Relaxed structures from a DFT study of the etch step *AlBr2 + *Br → AlBr3(g) (the Al is an adatom, and takes Br from the terrace) on RuAl(110) with 4.0 Br per nm² on its terrace

They can include metastable forms and reference structures, such as a clean host or a free molecule. Learned potentials proposed many of the starting structures, and made any amorphous part.

A slab (Al33Br6Ru32), relaxed in r2SCAN+rVV10 with the first 32 atoms held:
71
Lattice="11.9071 0 0 -5.9535 8.4196 0 0 0 22.5" pbc="T T F"
Al 1.488 0 6
Al 4.465 0 6
Al 7.442 0 6
Al 10.419 0 6
Ru 0 2.105 6
Ru 2.977 2.105 6
Ru 5.954 2.105 6
Ru 8.93 2.105 6
Al -1.488 4.21 6
Al 1.488 4.21 6
Al 4.465 4.21 6
Al 7.442 4.21 6
Ru -2.977 6.315 6
Ru 0 6.315 6
Ru 2.977 6.315 6
Ru 5.954 6.315 6
Ru 0 0 8.105
Ru 2.977 0 8.105
Ru 5.954 0 8.105
Ru 8.93 0 8.105
Al -1.488 2.105 8.105
Al 1.488 2.105 8.105
Al 4.465 2.105 8.105
Al 7.442 2.105 8.105
Ru -2.977 4.21 8.105
Ru 0 4.21 8.105
Ru 2.977 4.21 8.105
Ru 5.954 4.21 8.105
Al -4.465 6.315 8.105
Al -1.488 6.315 8.105
Al 1.488 6.315 8.105
Al 4.465 6.315 8.105
Al 4.489 4.214 10.108
Al 7.44 0.003 10.173
Al 10.436 0.022 10.233
Ru 0.015 2.115 10.202
Ru 2.976 2.093 10.191
Ru 5.938 2.09 10.186
Ru 8.924 2.11 10.181
Al -1.489 4.211 10.205
Al 1.484 4.227 10.217
Al 7.419 4.2 10.226
Ru -2.987 6.313 10.201
Ru 0.006 6.311 10.2
Ru 2.986 6.335 10.189
Ru 5.952 6.33 10.209
Al -4.465 8.417 10.222
Al -1.505 8.407 10.237
Al -1.497 2.138 12.209
Al 7.395 2.063 12.24
Al 1.514 2.208 12.2
Al -1.532 6.259 12.224
Al 1.529 6.298 12.242
Al 4.481 6.334 12.244
Al 7.415 6.332 12.241
Ru 8.921 0.062 12.308
Al 4.463 2.049 12.251
Ru 3.109 4.203 12.261
Ru 8.862 4.164 12.309
Ru 0 8.403 12.32
Ru -0.056 4.233 12.414
Ru 5.841 4.17 12.351
Ru 0.038 0.039 12.491
Ru -3.016 8.401 12.507
Al 1.781 4.14 14.282
Br 7.347 4.803 14.354
Br -1.336 7.73 14.377
Br 4.312 7.734 14.36
Br 1.498 0.939 14.456
Br -0.524 4.121 14.978
Br 2.975 4.361 16.204

A slab (Al33Br6Ru32), relaxed in r2SCAN+rVV10 with the first 32 atoms held:
71
Lattice="11.9071 0 0 -5.9535 8.4196 0 0 0 22.5" pbc="T T F"
Al 1.488 0 6
Al 4.465 0 6
Al 7.442 0 6
Al 10.419 0 6
Ru 0 2.105 6
Ru 2.977 2.105 6
Ru 5.954 2.105 6
Ru 8.93 2.105 6
Al -1.488 4.21 6
Al 1.488 4.21 6
Al 4.465 4.21 6
Al 7.442 4.21 6
Ru -2.977 6.315 6
Ru 0 6.315 6
Ru 2.977 6.315 6
Ru 5.954 6.315 6
Ru 0 0 8.105
Ru 2.977 0 8.105
Ru 5.954 0 8.105
Ru 8.93 0 8.105
Al -1.488 2.105 8.105
Al 1.488 2.105 8.105
Al 4.465 2.105 8.105
Al 7.442 2.105 8.105
Ru -2.977 4.21 8.105
Ru 0 4.21 8.105
Ru 2.977 4.21 8.105
Ru 5.954 4.21 8.105
Al -4.465 6.315 8.105
Al -1.488 6.315 8.105
Al 1.488 6.315 8.105
Al 4.465 6.315 8.105
Al 4.485 4.214 10.119
Al 1.497 0.011 10.177
Al 10.396 0.018 10.228
Ru 0.008 2.111 10.192
Ru 2.983 2.095 10.179
Ru 5.949 2.092 10.191
Ru 8.914 2.11 10.183
Al -1.483 4.208 10.203
Al 1.483 4.209 10.227
Al 7.419 4.216 10.218
Ru -2.981 6.312 10.18
Ru 0.005 6.308 10.22
Ru 2.986 6.328 10.211
Ru 5.95 6.333 10.186
Al -1.472 8.408 10.235
Al 1.487 8.407 10.234
Al 1.519 2.107 12.245
Al 4.494 2.072 12.24
Al 7.407 2.148 12.193
Al 10.375 2.138 12.19
Al -1.497 6.252 12.23
Al 1.516 6.263 12.244
Al -4.488 6.412 12.226
Ru 2.987 0.028 12.315
Ru -0.013 0.065 12.29
Ru 3.085 4.17 12.28
Ru 5.866 4.215 12.345
Ru 8.864 4.216 12.297
Al 4.455 6.318 12.261
Ru -0.056 4.185 12.429
Ru 8.911 0.018 12.515
Ru 0.021 8.381 12.513
Al 1.75 4.271 14.294
Br 7.372 4.857 14.335
Br 7.426 0.948 14.433
Br -1.685 7.666 14.379
Br 4.686 7.788 14.384
Br -0.529 3.888 14.996
Br 2.833 4.806 16.218

A slab (Al33Br6Ru32), relaxed in r2SCAN+rVV10 with the first 32 atoms held:
71
Lattice="11.9071 0 0 -5.9535 8.4196 0 0 0 22.5" pbc="T T F"
Al 1.488 0 6
Al 4.465 0 6
Al 7.442 0 6
Al 10.419 0 6
Ru 0 2.105 6
Ru 2.977 2.105 6
Ru 5.954 2.105 6
Ru 8.93 2.105 6
Al -1.488 4.21 6
Al 1.488 4.21 6
Al 4.465 4.21 6
Al 7.442 4.21 6
Ru -2.977 6.315 6
Ru 0 6.315 6
Ru 2.977 6.315 6
Ru 5.954 6.315 6
Ru 0 0 8.105
Ru 2.977 0 8.105
Ru 5.954 0 8.105
Ru 8.93 0 8.105
Al -1.488 2.105 8.105
Al 1.488 2.105 8.105
Al 4.465 2.105 8.105
Al 7.442 2.105 8.105
Ru -2.977 4.21 8.105
Ru 0 4.21 8.105
Ru 2.977 4.21 8.105
Ru 5.954 4.21 8.105
Al -4.465 6.315 8.105
Al -1.488 6.315 8.105
Al 1.488 6.315 8.105
Al 4.465 6.315 8.105
Al 4.479 4.213 10.118
Al 10.413 0.001 10.198
Ru 0.016 2.097 10.184
Ru 2.979 2.092 10.201
Ru 5.94 2.092 10.201
Ru 8.921 2.102 10.174
Al -1.478 4.191 10.193
Al 1.488 4.212 10.221
Al 7.421 4.204 10.222
Ru -2.974 6.302 10.194
Ru -0.002 6.304 10.21
Ru 2.981 6.327 10.191
Ru 5.951 6.321 10.187
Al -4.438 8.407 10.218
Al -1.489 8.408 10.241
Al 1.464 8.407 10.228
Al 10.403 2.055 12.216
Al 1.541 2.204 12.225
Al 7.387 2.157 12.201
Al -1.502 6.259 12.215
Al 1.496 6.263 12.215
Al 7.426 6.329 12.202
Ru 0.061 0.032 12.292
Ru 8.87 0.015 12.312
Al 4.465 2.069 12.27
Ru 3.122 4.236 12.293
Ru 8.897 4.18 12.305
Al 4.474 6.458 12.28
Ru -0.079 4.185 12.407
Ru 5.839 4.24 12.365
Ru 2.96 0.003 12.529
Ru -0.003 8.415 12.51
Al 1.709 4.271 14.274
Br 1.305 0.671 14.429
Br 7.589 0.802 14.403
Br 7.404 4.727 14.358
Br -1.5 7.498 14.415
Br -0.578 3.873 14.959
Br 2.778 4.812 16.2

A slab (Al33Br6Ru32, net moment 1.8 μB), relaxed in r2SCAN+rVV10 with the first 32 atoms held:
71
Lattice="11.9071 0 0 -5.9535 8.4196 0 0 0 22.5" pbc="T T F"
Al 1.488 0 6
Al 4.465 0 6
Al 7.442 0 6
Al 10.419 0 6
Ru 0 2.105 6
Ru 2.977 2.105 6
Ru 5.954 2.105 6
Ru 8.93 2.105 6
Al -1.488 4.21 6
Al 1.488 4.21 6
Al 4.465 4.21 6
Al 7.442 4.21 6
Ru -2.977 6.315 6
Ru 0 6.315 6
Ru 2.977 6.315 6
Ru 5.954 6.315 6
Ru 0 0 8.105
Ru 2.977 0 8.105
Ru 5.954 0 8.105
Ru 8.93 0 8.105
Al -1.488 2.105 8.105
Al 1.488 2.105 8.105
Al 4.465 2.105 8.105
Al 7.442 2.105 8.105
Ru -2.977 4.21 8.105
Ru 0 4.21 8.105
Ru 2.977 4.21 8.105
Ru 5.954 4.21 8.105
Al -4.465 6.315 8.105
Al -1.488 6.315 8.105
Al 1.488 6.315 8.105
Al 4.465 6.315 8.105
Al 4.489 4.213 10.109
Al 7.439 0 10.161
Al 10.433 0.019 10.231
Ru 0.012 2.114 10.203
Ru 2.978 2.091 10.192
Ru 5.941 2.089 10.189
Ru 8.922 2.105 10.183
Al -1.494 4.21 10.204
Al 1.485 4.222 10.216
Al 7.423 4.202 10.23
Ru -2.985 6.315 10.202
Ru 0.007 6.309 10.203
Ru 2.984 6.335 10.192
Ru 5.952 6.331 10.211
Al -4.465 8.418 10.221
Al -1.502 8.406 10.234
Al -1.507 2.131 12.208
Al 7.396 2.092 12.243
Al 1.516 2.207 12.197
Al -1.523 6.266 12.223
Al 1.526 6.275 12.239
Al 4.474 6.342 12.242
Al 7.415 6.338 12.239
Ru 8.886 0.064 12.325
Al 4.47 2.046 12.253
Ru 3.114 4.201 12.267
Ru 8.869 4.173 12.323
Ru 0.034 8.412 12.335
Ru -0.064 4.225 12.413
Ru 5.836 4.178 12.352
Ru 0.032 0.041 12.484
Ru -3.007 8.402 12.498
Al 1.766 4.134 14.278
Br 1.501 0.943 14.449
Br 7.339 4.822 14.354
Br -1.338 7.715 14.376
Br 4.317 7.732 14.363
Br -0.543 4.091 14.974
Br 2.947 4.385 16.204

A slab (Al32Br3Ru32, net moment 1.4 μB), relaxed in r2SCAN+rVV10 with the first 32 atoms held:
67
Lattice="11.9071 0 0 -5.9535 8.4196 0 0 0 22.5" pbc="T T F"
Al 1.488 0 6
Al 4.465 0 6
Al 7.442 0 6
Al 10.419 0 6
Ru 0 2.105 6
Ru 2.977 2.105 6
Ru 5.954 2.105 6
Ru 8.93 2.105 6
Al -1.488 4.21 6
Al 1.488 4.21 6
Al 4.465 4.21 6
Al 7.442 4.21 6
Ru -2.977 6.315 6
Ru 0 6.315 6
Ru 2.977 6.315 6
Ru 5.954 6.315 6
Ru 0 0 8.105
Ru 2.977 0 8.105
Ru 5.954 0 8.105
Ru 8.93 0 8.105
Al -1.488 2.105 8.105
Al 1.488 2.105 8.105
Al 4.465 2.105 8.105
Al 7.442 2.105 8.105
Ru -2.977 4.21 8.105
Ru 0 4.21 8.105
Ru 2.977 4.21 8.105
Ru 5.954 4.21 8.105
Al -4.465 6.315 8.105
Al -1.488 6.315 8.105
Al 1.488 6.315 8.105
Al 4.465 6.315 8.105
Al 1.488 0.005 10.178
Al 4.467 0.006 10.222
Al 10.417 0.006 10.222
Ru 0.004 2.104 10.188
Ru 2.973 2.104 10.188
Ru 5.953 2.101 10.187
Ru 8.931 2.102 10.187
Al -1.498 4.21 10.179
Al 1.488 4.215 10.17
Al 4.475 4.21 10.179
Al 7.442 4.206 10.225
Ru -2.977 6.321 10.205
Ru -0.002 6.32 10.203
Ru 2.979 6.32 10.203
Ru 5.954 6.321 10.205
Al 1.489 8.418 10.185
Al -1.507 2.143 12.24
Al 4.484 2.143 12.24
Al 7.442 2.056 12.239
Ru 0.006 0.054 12.347
Ru 2.972 0.054 12.348
Al 1.489 2.106 12.279
Ru 0.011 4.19 12.266
Ru 2.965 4.19 12.265
Ru 5.966 4.178 12.35
Ru 8.917 4.178 12.35
Al -1.495 6.245 12.27
Al 4.471 6.245 12.271
Al 1.488 6.306 12.289
Al -4.465 6.398 12.261
Ru 5.954 0.012 12.36
Ru 8.93 0.012 12.359
Br 7.442 4.877 14.37
Br -1.535 7.824 14.386
Br 4.513 7.824 14.387

A slab (Al33Br6Ru32, net moment 1.4 μB), relaxed in r2SCAN+rVV10 with the first 32 atoms held:
71
Lattice="11.9071 0 0 -5.9535 8.4196 0 0 0 22.5" pbc="T T F"
Al 1.488 0 6
Al 4.465 0 6
Al 7.442 0 6
Al 10.419 0 6
Ru 0 2.105 6
Ru 2.977 2.105 6
Ru 5.954 2.105 6
Ru 8.93 2.105 6
Al -1.488 4.21 6
Al 1.488 4.21 6
Al 4.465 4.21 6
Al 7.442 4.21 6
Ru -2.977 6.315 6
Ru 0 6.315 6
Ru 2.977 6.315 6
Ru 5.954 6.315 6
Ru 0 0 8.105
Ru 2.977 0 8.105
Ru 5.954 0 8.105
Ru 8.93 0 8.105
Al -1.488 2.105 8.105
Al 1.488 2.105 8.105
Al 4.465 2.105 8.105
Al 7.442 2.105 8.105
Ru -2.977 4.21 8.105
Ru 0 4.21 8.105
Ru 2.977 4.21 8.105
Ru 5.954 4.21 8.105
Al -4.465 6.315 8.105
Al -1.488 6.315 8.105
Al 1.488 6.315 8.105
Al 4.465 6.315 8.105
Al 4.436 0.006 10.217
Al 7.459 0.001 10.202
Al 10.384 0.01 10.222
Ru 0.005 2.096 10.2
Ru 2.959 2.112 10.191
Ru 5.953 2.095 10.172
Ru 8.928 2.111 10.2
Al -1.465 4.197 10.222
Al 1.479 4.219 10.247
Al 4.495 4.218 10.174
Al 7.421 4.204 10.235
Ru -2.97 6.306 10.196
Ru -0.019 6.318 10.172
Ru 2.993 6.298 10.182
Ru 5.957 6.335 10.182
Al -4.438 8.417 10.218
Al 1.48 6.334 12.126
Al 4.477 2.082 12.179
Al 7.393 2.062 12.244
Al 1.514 2.214 12.242
Al -4.461 6.334 12.203
Al -1.514 6.262 12.246
Al 4.496 6.415 12.242
Ru 0.055 0.031 12.295
Ru 5.891 0.014 12.282
Al 10.399 2.079 12.27
Ru 8.908 4.156 12.306
Ru 8.87 0.015 12.376
Ru 3.131 4.224 12.362
Ru 5.939 4.215 12.402
Ru -0.014 4.241 12.465
Ru 2.942 0.026 12.556
Al 1.737 4.901 14.324
Br 7.509 4.86 14.373
Br -1.347 7.792 14.422
Br 1.258 0.507 14.466
Br 3.646 3.669 14.989
Br 2.332 7.153 14.992
Br -0.302 4.117 15.145

A slab (Al33Br6Ru32, net moment 1.5 μB), relaxed in r2SCAN+rVV10 with the first 32 atoms held:
71
Lattice="11.9071 0 0 -5.9535 8.4196 0 0 0 22.5" pbc="T T F"
Al 1.488 0 6
Al 4.465 0 6
Al 7.442 0 6
Al 10.419 0 6
Ru 0 2.105 6
Ru 2.977 2.105 6
Ru 5.954 2.105 6
Ru 8.93 2.105 6
Al -1.488 4.21 6
Al 1.488 4.21 6
Al 4.465 4.21 6
Al 7.442 4.21 6
Ru -2.977 6.315 6
Ru 0 6.315 6
Ru 2.977 6.315 6
Ru 5.954 6.315 6
Ru 0 0 8.105
Ru 2.977 0 8.105
Ru 5.954 0 8.105
Ru 8.93 0 8.105
Al -1.488 2.105 8.105
Al 1.488 2.105 8.105
Al 4.465 2.105 8.105
Al 7.442 2.105 8.105
Ru -2.977 4.21 8.105
Ru 0 4.21 8.105
Ru 2.977 4.21 8.105
Ru 5.954 4.21 8.105
Al -4.465 6.315 8.105
Al -1.488 6.315 8.105
Al 1.488 6.315 8.105
Al 4.465 6.315 8.105
Al 4.436 0.006 10.217
Al 7.46 0.002 10.204
Al 10.383 0.011 10.226
Ru 0.004 2.097 10.199
Ru 2.96 2.112 10.19
Ru 5.952 2.095 10.171
Ru 8.928 2.113 10.201
Al -1.463 4.198 10.224
Al 1.478 4.22 10.248
Al 4.495 4.218 10.174
Al 7.42 4.204 10.234
Ru -2.971 6.306 10.195
Ru -0.019 6.32 10.171
Ru 2.993 6.298 10.182
Ru 5.957 6.336 10.181
Al -4.438 8.418 10.22
Al 1.48 6.335 12.124
Al 4.477 2.08 12.177
Al 7.392 2.058 12.242
Al 1.513 2.212 12.237
Al -4.462 6.333 12.202
Al -1.516 6.262 12.244
Al 4.497 6.414 12.241
Ru 0.059 0.034 12.297
Ru 5.886 0.009 12.282
Al 10.4 2.08 12.271
Ru 8.903 4.158 12.304
Ru 8.87 0.014 12.376
Ru 3.133 4.22 12.362
Ru 5.94 4.212 12.405
Ru -0.012 4.242 12.468
Ru 2.942 0.023 12.573
Al 1.74 4.906 14.324
Br 7.507 4.854 14.376
Br -1.331 7.843 14.437
Br 1.246 0.441 14.481
Br 3.642 3.664 14.991
Br 2.345 7.159 14.986
Br -0.299 4.125 15.146

A slab (Al33Br6Ru32, net moment 1.7 μB), relaxed in r2SCAN+rVV10 with the first 32 atoms held:
71
Lattice="11.9071 0 0 -5.9535 8.4196 0 0 0 22.5" pbc="T T F"
Al 1.488 0 6
Al 4.465 0 6
Al 7.442 0 6
Al 10.419 0 6
Ru 0 2.105 6
Ru 2.977 2.105 6
Ru 5.954 2.105 6
Ru 8.93 2.105 6
Al -1.488 4.21 6
Al 1.488 4.21 6
Al 4.465 4.21 6
Al 7.442 4.21 6
Ru -2.977 6.315 6
Ru 0 6.315 6
Ru 2.977 6.315 6
Ru 5.954 6.315 6
Ru 0 0 8.105
Ru 2.977 0 8.105
Ru 5.954 0 8.105
Ru 8.93 0 8.105
Al -1.488 2.105 8.105
Al 1.488 2.105 8.105
Al 4.465 2.105 8.105
Al 7.442 2.105 8.105
Ru -2.977 4.21 8.105
Ru 0 4.21 8.105
Ru 2.977 4.21 8.105
Ru 5.954 4.21 8.105
Al -4.465 6.315 8.105
Al -1.488 6.315 8.105
Al 1.488 6.315 8.105
Al 4.465 6.315 8.105
Al 1.513 0.001 10.224
Al 4.434 0.003 10.219
Al 7.464 0.003 10.209
Al 10.384 0.014 10.232
Ru 0.005 2.099 10.199
Ru 2.961 2.112 10.188
Ru 5.952 2.093 10.169
Ru 8.928 2.115 10.201
Al -1.463 4.199 10.225
Al 1.477 4.222 10.249
Al 4.496 4.22 10.173
Al 7.419 4.203 10.233
Ru -2.975 6.308 10.191
Ru -0.018 6.322 10.168
Ru 2.994 6.299 10.181
Ru 5.957 6.338 10.18
Al 1.481 6.341 12.121
Al 4.476 2.077 12.171
Al 7.391 2.053 12.241
Al 1.512 2.21 12.232
Al -4.462 6.329 12.202
Al -1.521 6.267 12.234
Al 4.497 6.416 12.238
Ru 0.068 0.036 12.305
Al 10.403 2.083 12.273
Ru 8.899 4.165 12.305
Ru -0.077 8.417 12.287
Ru 8.874 0.015 12.377
Ru 3.135 4.215 12.363
Ru 5.938 4.209 12.407
Ru -0.01 4.249 12.472
Ru 2.944 0.017 12.61
Al 1.748 4.921 14.325
Br 7.499 4.822 14.385
Br 1.23 0.321 14.507
Br -1.3 8.016 14.478
Br 3.636 3.659 14.99
Br 2.376 7.171 14.978
Br -0.296 4.16 15.152
